Relaxed crystal structures

Li2CaO2 (P-3m1), relaxed in r2SCAN+rVV10:
{"group": "P-3m1", "cell": {"a": 3.319, "c": 5.414}, "sites": [["Li", "2d", "1/3", "2/3", 0.3842], ["Ca", "1a", 0, 0, 0], ["O", "2d", "1/3", "2/3", 0.7432]]}
